Relaxed crystal structures

V12Ni (R-3m), relaxed in r2SCAN:
{"group": "R-3m", "cell": {"a": 4.771, "c": 26.634}, "sites": [["V", "6c", 0, 0, 0.1668], ["V", "6c", 0, 0, 0.3495], ["V", "6c", 0, 0, 0.4572], ["V", "18h", 0.1646, 0.8354, 0.7426], ["Ni", "3a", 0, 0, 0]]}
